Relaxed structures from a DFT study of HF adsorbed on bare TiN(100)

They can include metastable forms and reference structures, such as a clean host or a free molecule. Learned potentials proposed many of the starting structures, and made any amorphous part.

A slab (FHN52Ti52), relaxed in r2SCAN+rVV10 with the first 52 atoms held:
106
Lattice="10.77 0 0 0 10.77 0 0 0 23" pbc="T T F"
N 0 0 5
Ti 2.071 0.414 5
N 4.142 0.828 5
Ti 6.213 1.243 5
N 8.285 1.657 5
Ti 10.356 2.071 5
N 1.657 2.485 5
Ti 3.728 2.9 5
N 5.799 3.314 5
Ti 7.87 3.728 5
N 9.941 4.142 5
Ti 1.243 4.557 5
N 3.314 4.971 5
Ti 5.385 5.385 5
N 7.456 5.799 5
Ti 9.527 6.213 5
N 0.828 6.628 5
Ti 2.9 7.042 5
N 4.971 7.456 5
Ti 7.042 7.87 5
N 9.113 8.285 5
Ti 0.414 8.699 5
N 2.485 9.113 5
Ti 4.557 9.527 5
N 6.628 9.941 5
Ti 8.699 10.356 5
Ti 0 0 7.112
N 2.071 0.414 7.112
Ti 4.142 0.828 7.112
N 6.213 1.243 7.112
Ti 8.285 1.657 7.112
N 10.356 2.071 7.112
Ti 1.657 2.485 7.112
N 3.728 2.9 7.112
Ti 5.799 3.314 7.112
N 7.87 3.728 7.112
Ti 9.941 4.142 7.112
N 1.243 4.557 7.112
Ti 3.314 4.971 7.112
N 5.385 5.385 7.112
Ti 7.456 5.799 7.112
N 9.527 6.213 7.112
Ti 0.828 6.628 7.112
N 2.9 7.042 7.112
Ti 4.971 7.456 7.112
N 7.042 7.87 7.112
Ti 9.113 8.285 7.112
N 0.414 8.699 7.112
Ti 2.485 9.113 7.112
N 4.557 9.527 7.112
Ti 6.628 9.941 7.112
N 8.699 10.356 7.112
N 10.769 0 9.235
Ti 2.07 0.421 9.215
N 4.141 0.827 9.233
Ti 6.211 1.236 9.223
N 8.285 1.655 9.236
Ti 10.363 2.069 9.212
N 1.655 2.485 9.232
Ti 3.719 2.899 9.214
N 5.798 3.311 9.234
Ti 7.871 3.738 9.223
N 9.941 4.148 9.234
Ti 1.242 4.548 9.214
N 3.313 4.97 9.233
Ti 5.385 5.392 9.224
N 7.455 5.802 9.237
Ti 9.519 6.236 9.221
N 0.83 6.627 9.237
Ti 2.903 7.039 9.224
N 4.976 7.459 9.238
Ti 7.061 7.874 9.215
Ti 0.393 8.698 9.212
N 2.479 9.113 9.234
Ti 4.563 9.526 9.224
N 6.631 9.941 9.238
Ti 8.702 10.328 9.223
N 9.114 8.283 9.287
Ti 10.765 0.022 11.225
Ti 4.127 0.825 11.225
Ti 8.29 1.683 11.222
Ti 1.656 2.485 11.227
Ti 5.792 3.293 11.225
Ti 9.954 4.136 11.221
Ti 3.315 4.958 11.225
Ti 7.463 5.704 11.222
Ti 0.85 6.611 11.227
Ti 4.871 7.446 11.221
Ti 2.469 9.122 11.22
Ti 6.616 10.035 11.222
N 9.533 6.197 11.343
N 8.697 10.373 11.344
N 2.072 0.422 11.375
N 6.209 1.249 11.389
N 10.362 2.072 11.376
N 3.722 2.898 11.377
N 7.874 3.724 11.392
N 1.243 4.548 11.375
N 5.378 5.38 11.38
N 2.89 7.035 11.393
N 0.432 8.707 11.372
N 4.552 9.53 11.382
N 6.987 7.857 11.495
Ti 9.251 8.301 11.463
H 7.194 7.9 12.504
F 9.01 8.261 13.311

A slab (FHN52Ti52), relaxed in r2SCAN+rVV10 with the first 52 atoms held:
106
Lattice="10.77 0 0 0 10.77 0 0 0 23" pbc="T T F"
N 0 0 5
Ti 2.071 0.414 5
N 4.142 0.828 5
Ti 6.213 1.243 5
N 8.285 1.657 5
Ti 10.356 2.071 5
N 1.657 2.485 5
Ti 3.728 2.9 5
N 5.799 3.314 5
Ti 7.87 3.728 5
N 9.941 4.142 5
Ti 1.243 4.557 5
N 3.314 4.971 5
Ti 5.385 5.385 5
N 7.456 5.799 5
Ti 9.527 6.213 5
N 0.828 6.628 5
Ti 2.9 7.042 5
N 4.971 7.456 5
Ti 7.042 7.87 5
N 9.113 8.285 5
Ti 0.414 8.699 5
N 2.485 9.113 5
Ti 4.557 9.527 5
N 6.628 9.941 5
Ti 8.699 10.356 5
Ti 0 0 7.112
N 2.071 0.414 7.112
Ti 4.142 0.828 7.112
N 6.213 1.243 7.112
Ti 8.285 1.657 7.112
N 10.356 2.071 7.112
Ti 1.657 2.485 7.112
N 3.728 2.9 7.112
Ti 5.799 3.314 7.112
N 7.87 3.728 7.112
Ti 9.941 4.142 7.112
N 1.243 4.557 7.112
Ti 3.314 4.971 7.112
N 5.385 5.385 7.112
Ti 7.456 5.799 7.112
N 9.527 6.213 7.112
Ti 0.828 6.628 7.112
N 2.9 7.042 7.112
Ti 4.971 7.456 7.112
N 7.042 7.87 7.112
Ti 9.113 8.285 7.112
N 0.414 8.699 7.112
Ti 2.485 9.113 7.112
N 4.557 9.527 7.112
Ti 6.628 9.941 7.112
N 8.699 10.356 7.112
Ti 2.065 0.417 9.223
N 4.14 0.83 9.233
Ti 6.22 1.243 9.223
N 8.287 1.652 9.238
Ti 10.354 2.065 9.224
N 1.656 2.487 9.233
Ti 3.727 2.909 9.214
N 5.799 3.314 9.233
Ti 7.868 3.725 9.224
N 9.941 4.149 9.234
Ti 1.249 4.558 9.214
N 3.313 4.972 9.232
Ti 5.376 5.386 9.215
N 7.455 5.798 9.237
Ti 9.527 6.234 9.212
N 0.828 6.629 9.235
Ti 2.898 7.035 9.212
N 4.976 7.457 9.235
Ti 7.065 7.879 9.222
Ti 0.386 8.695 9.223
N 2.484 9.113 9.236
Ti 4.566 9.526 9.223
N 6.63 9.943 9.237
Ti 8.702 10.337 9.216
N -0.001 10.767 9.238
N 9.111 8.283 9.288
Ti 0.093 0.013 11.222
Ti 4.121 0.836 11.225
Ti 8.274 1.757 11.221
Ti 1.653 2.5 11.225
Ti 5.786 3.313 11.225
Ti 9.95 4.158 11.22
Ti 3.314 4.972 11.227
Ti 7.439 5.777 11.227
Ti 0.851 6.632 11.225
Ti 4.965 7.443 11.221
Ti 2.512 9.108 11.221
Ti 6.532 9.935 11.221
N 7.025 7.865 11.343
N 0.431 8.701 11.344
N 2.077 0.419 11.39
N 6.209 1.25 11.379
N 10.359 2.076 11.383
N 3.726 2.906 11.377
N 7.863 3.738 11.393
N 1.25 4.556 11.375
N 5.376 5.384 11.375
N 9.535 6.195 11.372
N 2.9 7.035 11.376
N 4.552 9.524 11.392
Ti 9.13 8.147 11.463
N 8.686 10.412 11.494
H 8.728 10.206 12.503
F 9.089 8.388 13.31

A slab (FHN52Ti52), relaxed in r2SCAN+rVV10 with the first 52 atoms held:
106
Lattice="10.77 0 0 0 10.77 0 0 0 23" pbc="T T F"
N 0 0 5
Ti 2.071 0.414 5
N 4.142 0.828 5
Ti 6.213 1.243 5
N 8.285 1.657 5
Ti 10.356 2.071 5
N 1.657 2.485 5
Ti 3.728 2.9 5
N 5.799 3.314 5
Ti 7.87 3.728 5
N 9.941 4.142 5
Ti 1.243 4.557 5
N 3.314 4.971 5
Ti 5.385 5.385 5
N 7.456 5.799 5
Ti 9.527 6.213 5
N 0.828 6.628 5
Ti 2.9 7.042 5
N 4.971 7.456 5
Ti 7.042 7.87 5
N 9.113 8.285 5
Ti 0.414 8.699 5
N 2.485 9.113 5
Ti 4.557 9.527 5
N 6.628 9.941 5
Ti 8.699 10.356 5
Ti 0 0 7.112
N 2.071 0.414 7.112
Ti 4.142 0.828 7.112
N 6.213 1.243 7.112
Ti 8.285 1.657 7.112
N 10.356 2.071 7.112
Ti 1.657 2.485 7.112
N 3.728 2.9 7.112
Ti 5.799 3.314 7.112
N 7.87 3.728 7.112
Ti 9.941 4.142 7.112
N 1.243 4.557 7.112
Ti 3.314 4.971 7.112
N 5.385 5.385 7.112
Ti 7.456 5.799 7.112
N 9.527 6.213 7.112
Ti 0.828 6.628 7.112
N 2.9 7.042 7.112
Ti 4.971 7.456 7.112
N 7.042 7.87 7.112
Ti 9.113 8.285 7.112
N 0.414 8.699 7.112
Ti 2.485 9.113 7.112
N 4.557 9.527 7.112
Ti 6.628 9.941 7.112
N 8.699 10.356 7.112
Ti 2.052 0.411 9.215
N 4.137 0.826 9.238
Ti 6.21 1.245 9.223
N 8.284 1.658 9.237
Ti 10.364 2.048 9.222
N 1.658 2.483 9.237
Ti 3.728 2.893 9.223
N 5.8 3.314 9.233
Ti 7.871 3.737 9.215
N 9.942 4.137 9.234
Ti 1.242 4.547 9.223
N 3.315 4.973 9.234
Ti 5.394 5.386 9.214
N 7.458 5.8 9.232
Ti 9.52 6.215 9.212
N 0.828 6.63 9.235
Ti 2.902 7.048 9.223
N 4.972 7.457 9.233
Ti 7.043 7.864 9.215
N 9.114 8.285 9.235
Ti 0.411 8.726 9.223
N 2.483 9.114 9.238
Ti 4.55 9.529 9.224
N 6.634 9.942 9.234
Ti 8.72 10.356 9.212
N 10.769 0.002 9.288
Ti 4.243 0.839 11.221
Ti 8.263 1.674 11.227
Ti 1.65 2.58 11.221
Ti 5.798 3.327 11.225
Ti 9.929 4.148 11.221
Ti 3.321 4.992 11.225
Ti 7.457 5.799 11.227
Ti 0.823 6.601 11.221
Ti 4.986 7.46 11.225
Ti 9.118 8.262 11.225
Ti 2.498 9.02 11.222
Ti 6.644 9.933 11.22
N 10.35 2.087 11.343
N 0.416 8.682 11.344
N 6.224 1.25 11.393
N 3.735 2.904 11.379
N 7.87 3.737 11.375
N 1.239 4.561 11.392
N 5.391 5.387 11.377
N 9.521 6.213 11.376
N 2.904 7.036 11.39
N 7.041 7.863 11.375
N 4.561 9.524 11.382
N 8.681 10.348 11.372
N 2.127 0.427 11.493
Ti 10.632 10.754 11.463
H 1.919 0.384 12.501
F 0.105 0.024 13.31

A slab (FHN52Ti52), relaxed in r2SCAN+rVV10 with the first 52 atoms held:
106
Lattice="10.77 0 0 0 10.77 0 0 0 23" pbc="T T F"
N 0 0 5
Ti 2.071 0.414 5
N 4.142 0.828 5
Ti 6.213 1.243 5
N 8.285 1.657 5
Ti 10.356 2.071 5
N 1.657 2.485 5
Ti 3.728 2.9 5
N 5.799 3.314 5
Ti 7.87 3.728 5
N 9.941 4.142 5
Ti 1.243 4.557 5
N 3.314 4.971 5
Ti 5.385 5.385 5
N 7.456 5.799 5
Ti 9.527 6.213 5
N 0.828 6.628 5
Ti 2.9 7.042 5
N 4.971 7.456 5
Ti 7.042 7.87 5
N 9.113 8.285 5
Ti 0.414 8.699 5
N 2.485 9.113 5
Ti 4.557 9.527 5
N 6.628 9.941 5
Ti 8.699 10.356 5
Ti 0 0 7.112
N 2.071 0.414 7.112
Ti 4.142 0.828 7.112
N 6.213 1.243 7.112
Ti 8.285 1.657 7.112
N 10.356 2.071 7.112
Ti 1.657 2.485 7.112
N 3.728 2.9 7.112
Ti 5.799 3.314 7.112
N 7.87 3.728 7.112
Ti 9.941 4.142 7.112
N 1.243 4.557 7.112
Ti 3.314 4.971 7.112
N 5.385 5.385 7.112
Ti 7.456 5.799 7.112
N 9.527 6.213 7.112
Ti 0.828 6.628 7.112
N 2.9 7.042 7.112
Ti 4.971 7.456 7.112
N 7.042 7.87 7.112
Ti 9.113 8.285 7.112
N 0.414 8.699 7.112
Ti 2.485 9.113 7.112
N 4.557 9.527 7.112
Ti 6.628 9.941 7.112
N 8.699 10.356 7.112
Ti 2.071 0.407 9.224
N 4.143 0.829 9.233
Ti 6.214 1.252 9.214
N 8.285 1.652 9.235
Ti 10.355 2.062 9.223
N 1.658 2.488 9.234
Ti 3.737 2.9 9.214
N 5.801 3.315 9.232
Ti 7.863 3.73 9.212
N 9.941 4.144 9.236
Ti 1.245 4.563 9.223
N 3.315 4.972 9.233
Ti 5.386 5.378 9.215
N 7.457 5.799 9.235
Ti 9.524 6.241 9.223
N 0.826 6.628 9.238
Ti 2.893 7.044 9.224
N 4.977 7.456 9.234
Ti 7.063 7.871 9.212
Ti 0.395 8.695 9.215
N 2.48 9.11 9.238
Ti 4.554 9.53 9.223
N 6.627 9.943 9.237
Ti 8.707 10.333 9.221
N 0.001 10.768 9.237
N 9.112 8.286 9.288
Ti 10.763 0.095 11.221
Ti 4.141 0.841 11.225
Ti 8.272 1.663 11.221
Ti 1.665 2.507 11.225
Ti 5.8 3.314 11.227
Ti 9.936 4.116 11.222
Ti 3.329 4.974 11.225
Ti 7.461 5.777 11.225
Ti 0.841 6.534 11.222
Ti 4.987 7.447 11.22
Ti 2.585 9.123 11.221
Ti 6.606 9.958 11.227
N 9.529 6.197 11.344
N 8.693 10.372 11.343
N 2.078 0.419 11.38
N 6.213 1.251 11.375
N 10.352 2.076 11.392
N 3.734 2.901 11.377
N 7.864 3.727 11.376
N 1.247 4.551 11.39
N 5.384 5.377 11.375
N 2.904 7.039 11.383
N 7.024 7.862 11.372
N 4.566 9.535 11.393
Ti 8.975 8.268 11.463
N 0.47 8.712 11.493
H 0.264 8.67 12.502
F 9.217 8.308 13.31

A slab (FHN52Ti52), relaxed in r2SCAN+rVV10 with the first 52 atoms held:
106
Lattice="10.77 0 0 0 10.77 0 0 0 23" pbc="T T F"
N 0 0 5
Ti 2.071 0.414 5
N 4.142 0.828 5
Ti 6.213 1.243 5
N 8.285 1.657 5
Ti 10.356 2.071 5
N 1.657 2.485 5
Ti 3.728 2.9 5
N 5.799 3.314 5
Ti 7.87 3.728 5
N 9.941 4.142 5
Ti 1.243 4.557 5
N 3.314 4.971 5
Ti 5.385 5.385 5
N 7.456 5.799 5
Ti 9.527 6.213 5
N 0.828 6.628 5
Ti 2.9 7.042 5
N 4.971 7.456 5
Ti 7.042 7.87 5
N 9.113 8.285 5
Ti 0.414 8.699 5
N 2.485 9.113 5
Ti 4.557 9.527 5
N 6.628 9.941 5
Ti 8.699 10.356 5
Ti 0 0 7.112
N 2.071 0.414 7.112
Ti 4.142 0.828 7.112
N 6.213 1.243 7.112
Ti 8.285 1.657 7.112
N 10.356 2.071 7.112
Ti 1.657 2.485 7.112
N 3.728 2.9 7.112
Ti 5.799 3.314 7.112
N 7.87 3.728 7.112
Ti 9.941 4.142 7.112
N 1.243 4.557 7.112
Ti 3.314 4.971 7.112
N 5.385 5.385 7.112
Ti 7.456 5.799 7.112
N 9.527 6.213 7.112
Ti 0.828 6.628 7.112
N 2.9 7.042 7.112
Ti 4.971 7.456 7.112
N 7.042 7.87 7.112
Ti 9.113 8.285 7.112
N 0.414 8.699 7.112
Ti 2.485 9.113 7.112
N 4.557 9.527 7.112
Ti 6.628 9.941 7.112
N 8.699 10.356 7.112
Ti 2.048 0.406 9.221
N 4.137 0.828 9.235
Ti 6.215 1.25 9.212
N 8.285 1.656 9.235
Ti 10.356 2.05 9.212
N 1.658 2.487 9.237
Ti 3.737 2.899 9.214
N 5.8 3.312 9.232
Ti 7.864 3.727 9.215
N 9.942 4.136 9.234
Ti 1.245 4.56 9.223
N 3.314 4.97 9.233
Ti 5.386 5.376 9.214
N 7.457 5.798 9.233
Ti 9.529 6.22 9.224
N 0.826 6.633 9.238
Ti 2.893 7.042 9.223
N 4.973 7.455 9.234
Ti 7.048 7.868 9.224
N 9.114 8.287 9.238
Ti 0.411 8.718 9.215
N 2.483 9.112 9.237
Ti 4.547 9.528 9.223
N 6.629 9.942 9.236
Ti 8.726 10.359 9.223
N 0.002 0.001 9.287
Ti 4.148 0.841 11.221
Ti 8.262 1.652 11.225
Ti 1.674 2.507 11.227
Ti 5.799 3.313 11.227
Ti 9.933 4.127 11.22
Ti 3.327 4.972 11.225
Ti 7.46 5.784 11.225
Ti 0.839 6.528 11.221
Ti 4.992 7.448 11.225
Ti 9.02 8.272 11.222
Ti 2.58 9.12 11.221
Ti 6.601 9.947 11.221
N 2.088 0.42 11.343
N 8.682 10.354 11.344
N 6.213 1.249 11.376
N 10.348 2.089 11.372
N 3.737 2.9 11.375
N 7.863 3.729 11.375
N 1.25 4.547 11.393
N 5.387 5.379 11.377
N 9.524 6.209 11.382
N 2.904 7.035 11.379
N 7.036 7.866 11.39
N 4.561 9.531 11.392
Ti 10.753 0.138 11.463
N 0.427 8.643 11.495
H 0.385 8.851 12.502
F 0.024 10.666 13.31

A slab (FHN52Ti52), relaxed in rev-vdW-DF2 with the first 52 atoms held:
106
Lattice="10.7851 0 0 0 10.7851 0 0 0 23.0322" pbc="T T F"
N 0 0 5.007
Ti 2.074 0.415 5.007
N 4.148 0.829 5.007
Ti 6.222 1.245 5.007
N 8.297 1.659 5.007
Ti 10.37 2.074 5.007
N 1.659 2.489 5.007
Ti 3.733 2.904 5.007
N 5.807 3.319 5.007
Ti 7.881 3.733 5.007
N 9.955 4.148 5.007
Ti 1.245 4.563 5.007
N 3.319 4.978 5.007
Ti 5.393 5.393 5.007
N 7.466 5.807 5.007
Ti 9.54 6.222 5.007
N 0.829 6.637 5.007
Ti 2.904 7.052 5.007
N 4.978 7.466 5.007
Ti 7.052 7.881 5.007
N 9.126 8.297 5.007
Ti 0.415 8.711 5.007
N 2.489 9.126 5.007
Ti 4.563 9.54 5.007
N 6.637 9.955 5.007
Ti 8.711 10.37 5.007
Ti 0 0 7.122
N 2.074 0.415 7.122
Ti 4.148 0.829 7.122
N 6.222 1.245 7.122
Ti 8.297 1.659 7.122
N 10.37 2.074 7.122
Ti 1.659 2.489 7.122
N 3.733 2.904 7.122
Ti 5.807 3.319 7.122
N 7.881 3.733 7.122
Ti 9.955 4.148 7.122
N 1.245 4.563 7.122
Ti 3.319 4.978 7.122
N 5.393 5.393 7.122
Ti 7.466 5.807 7.122
N 9.54 6.222 7.122
Ti 0.829 6.637 7.122
N 2.904 7.052 7.122
Ti 4.978 7.466 7.122
N 7.052 7.881 7.122
Ti 9.126 8.297 7.122
N 0.415 8.711 7.122
Ti 2.489 9.126 7.122
N 4.563 9.54 7.122
Ti 6.637 9.955 7.122
N 8.711 10.37 7.122
Ti 2.052 0.411 9.228
Ti 6.232 1.211 9.233
Ti 10.375 2.042 9.231
Ti 3.736 2.903 9.233
Ti 7.883 3.728 9.23
Ti 1.244 4.558 9.23
Ti 5.391 5.399 9.23
Ti 9.539 6.227 9.23
Ti 2.902 7.051 9.234
Ti 7.045 7.916 9.236
Ti 0.403 8.741 9.228
Ti 4.588 9.546 9.233
N 6.642 9.957 9.245
Ti 8.708 10.37 9.241
N 4.146 0.828 9.258
N 8.297 1.657 9.258
N 1.659 2.486 9.253
N 5.811 3.312 9.252
N 9.955 4.141 9.253
N 3.319 4.977 9.251
N 7.465 5.814 9.252
N 0.827 6.644 9.254
N 4.977 7.47 9.256
N 9.124 8.298 9.258
N 2.492 9.128 9.254
N 10.782 10.784 9.283
Ti 4.161 0.831 11.248
Ti 1.657 2.484 11.244
Ti 5.809 3.321 11.241
Ti 9.95 4.157 11.24
Ti 3.32 4.977 11.244
Ti 7.466 5.805 11.24
Ti 0.832 6.631 11.24
Ti 2.483 9.128 11.241
Ti 8.297 1.653 11.254
Ti 4.979 7.47 11.252
Ti 9.123 8.3 11.254
N 8.713 10.37 11.345
N 2.085 0.418 11.356
N 6.219 1.255 11.371
N 10.368 2.084 11.358
N 3.735 2.905 11.39
N 7.882 3.733 11.389
N 1.244 4.562 11.391
N 5.393 5.394 11.392
N 9.54 6.221 11.389
N 2.901 7.052 11.389
N 7.053 7.87 11.371
N 0.417 8.701 11.359
N 4.553 9.539 11.37
Ti 6.625 9.953 11.46
Ti 0.004 10.783 11.559
H 6.627 9.953 13.223
F 0.016 0.002 13.379

A slab (FHN52Ti52), relaxed in vdW-DF2 with the first 52 atoms held:
106
Lattice="11.0371 0 0 0 11.0371 0 0 0 23.5704" pbc="T T F"
N 0 0 5.124
Ti 2.122 0.424 5.124
N 4.245 0.849 5.124
Ti 6.367 1.274 5.124
N 8.491 1.698 5.124
Ti 10.613 2.122 5.124
N 1.698 2.547 5.124
Ti 3.821 2.972 5.124
N 5.943 3.396 5.124
Ti 8.065 3.821 5.124
N 10.188 4.245 5.124
Ti 1.274 4.67 5.124
N 3.396 5.094 5.124
Ti 5.519 5.519 5.124
N 7.641 5.943 5.124
Ti 9.763 6.367 5.124
N 0.849 6.792 5.124
Ti 2.972 7.217 5.124
N 5.094 7.641 5.124
Ti 7.217 8.065 5.124
N 9.339 8.491 5.124
Ti 0.424 8.915 5.124
N 2.547 9.339 5.124
Ti 4.67 9.763 5.124
N 6.792 10.188 5.124
Ti 8.915 10.613 5.124
Ti 0 0 7.288
N 2.122 0.424 7.288
Ti 4.245 0.849 7.288
N 6.367 1.274 7.288
Ti 8.491 1.698 7.288
N 10.613 2.122 7.288
Ti 1.698 2.547 7.288
N 3.821 2.972 7.288
Ti 5.943 3.396 7.288
N 8.065 3.821 7.288
Ti 10.188 4.245 7.288
N 1.274 4.67 7.288
Ti 3.396 5.094 7.288
N 5.519 5.519 7.288
Ti 7.641 5.943 7.288
N 9.763 6.367 7.288
Ti 0.849 6.792 7.288
N 2.972 7.217 7.288
Ti 5.094 7.641 7.288
N 7.217 8.065 7.288
Ti 9.339 8.491 7.288
N 0.424 8.915 7.288
Ti 2.547 9.339 7.288
N 4.67 9.763 7.288
Ti 6.792 10.188 7.288
N 8.915 10.613 7.288
Ti 8.068 3.812 9.448
Ti 1.273 4.662 9.447
Ti 5.518 5.528 9.448
Ti 9.762 6.375 9.448
Ti 0.409 8.958 9.45
Ti 2.094 0.418 9.45
N 4.243 0.848 9.485
Ti 6.382 1.226 9.454
N 8.491 1.695 9.483
Ti 10.62 2.077 9.453
N 1.698 2.543 9.479
Ti 3.824 2.97 9.452
N 5.947 3.389 9.481
N 10.187 4.238 9.482
N 3.397 5.094 9.477
N 7.64 5.951 9.48
N 0.846 6.8 9.482
Ti 2.968 7.217 9.452
N 5.093 7.645 9.482
Ti 7.207 8.115 9.457
N 9.337 8.492 9.483
N 2.55 9.341 9.481
Ti 4.703 9.771 9.454
N 6.798 10.19 9.456
Ti 8.91 10.612 9.47
N 11.033 11.035 9.494
Ti 4.26 0.854 11.515
Ti 8.494 1.689 11.521
Ti 1.693 2.539 11.512
Ti 5.947 3.402 11.508
Ti 10.18 4.256 11.509
Ti 3.399 5.091 11.514
Ti 7.642 5.939 11.508
Ti 0.853 6.784 11.509
Ti 5.093 7.643 11.52
Ti 9.339 8.497 11.521
Ti 2.535 9.343 11.508
N 2.128 0.426 11.615
N 6.364 1.278 11.631
N 10.612 2.127 11.617
N 3.823 2.972 11.644
N 8.066 3.821 11.645
N 1.272 4.67 11.645
N 5.519 5.519 11.647
N 9.763 6.365 11.644
N 2.969 7.217 11.644
N 7.217 8.06 11.63
N 0.427 8.909 11.618
N 4.667 9.763 11.63
N 8.915 10.612 11.606
Ti 6.774 10.182 11.8
Ti 0.009 11.035 11.881
H 6.781 10.184 13.553
F 0.015 0.001 13.724

A slab (FHN52Ti52), relaxed in RPBE with the first 52 atoms held:
106
Lattice="10.896 0 0 0 10.896 0 0 0 23.2691" pbc="T T F"
N 0 0 5.058
Ti 2.095 0.419 5.058
N 4.191 0.838 5.058
Ti 6.286 1.258 5.058
N 8.382 1.676 5.058
Ti 10.477 2.095 5.058
N 1.676 2.514 5.058
Ti 3.772 2.934 5.058
N 5.867 3.353 5.058
Ti 7.962 3.772 5.058
N 10.057 4.191 5.058
Ti 1.258 4.61 5.058
N 3.353 5.029 5.058
Ti 5.448 5.448 5.058
N 7.543 5.867 5.058
Ti 9.639 6.286 5.058
N 0.838 6.706 5.058
Ti 2.934 7.124 5.058
N 5.029 7.543 5.058
Ti 7.124 7.962 5.058
N 9.22 8.382 5.058
Ti 0.419 8.801 5.058
N 2.514 9.22 5.058
Ti 4.61 9.639 5.058
N 6.706 10.057 5.058
Ti 8.801 10.477 5.058
Ti 0 0 7.195
N 2.095 0.419 7.195
Ti 4.191 0.838 7.195
N 6.286 1.258 7.195
Ti 8.382 1.676 7.195
N 10.477 2.095 7.195
Ti 1.676 2.514 7.195
N 3.772 2.934 7.195
Ti 5.867 3.353 7.195
N 7.962 3.772 7.195
Ti 10.057 4.191 7.195
N 1.258 4.61 7.195
Ti 3.353 5.029 7.195
N 5.448 5.448 7.195
Ti 7.543 5.867 7.195
N 9.639 6.286 7.195
Ti 0.838 6.706 7.195
N 2.934 7.124 7.195
Ti 5.029 7.543 7.195
N 7.124 7.962 7.195
Ti 9.22 8.382 7.195
N 0.419 8.801 7.195
Ti 2.514 9.22 7.195
N 4.61 9.639 7.195
Ti 6.706 10.057 7.195
N 8.801 10.477 7.195
Ti 2.071 0.414 9.328
Ti 6.298 1.219 9.333
Ti 10.483 2.058 9.331
N 1.676 2.51 9.346
Ti 3.775 2.933 9.332
N 5.871 3.346 9.345
Ti 7.965 3.765 9.329
N 10.057 4.184 9.346
Ti 1.257 4.604 9.328
N 3.353 5.029 9.343
Ti 5.447 5.456 9.328
N 7.542 5.874 9.345
Ti 9.637 6.292 9.329
N 0.835 6.713 9.346
Ti 2.931 7.124 9.332
N 5.029 7.547 9.349
Ti 7.117 8.002 9.336
Ti 0.406 8.835 9.328
N 2.517 9.222 9.347
Ti 4.638 9.645 9.332
N 6.71 10.059 9.338
Ti 8.798 10.476 9.343
N 4.189 0.836 9.351
N 8.383 1.673 9.352
N 9.217 8.384 9.352
N 10.892 10.894 9.376
Ti 5.87 3.356 11.346
Ti 10.051 4.201 11.346
Ti 7.543 5.864 11.346
Ti 0.841 6.698 11.346
Ti 2.508 9.222 11.347
Ti 4.204 0.842 11.355
Ti 8.383 1.671 11.362
Ti 1.674 2.51 11.351
Ti 3.355 5.027 11.351
Ti 5.028 7.545 11.359
Ti 9.218 8.385 11.362
N 2.107 0.422 11.478
N 6.282 1.27 11.494
N 10.476 2.106 11.482
N 3.774 2.935 11.512
N 7.963 3.772 11.512
N 1.257 4.609 11.514
N 5.448 5.449 11.515
N 9.638 6.284 11.513
N 2.931 7.123 11.512
N 7.125 7.949 11.493
N 0.421 8.789 11.482
N 4.598 9.636 11.492
N 8.803 10.477 11.467
Ti 6.687 10.053 11.589
Ti 0.006 10.894 11.693
H 6.686 10.053 13.355
F 0.021 0.003 13.527
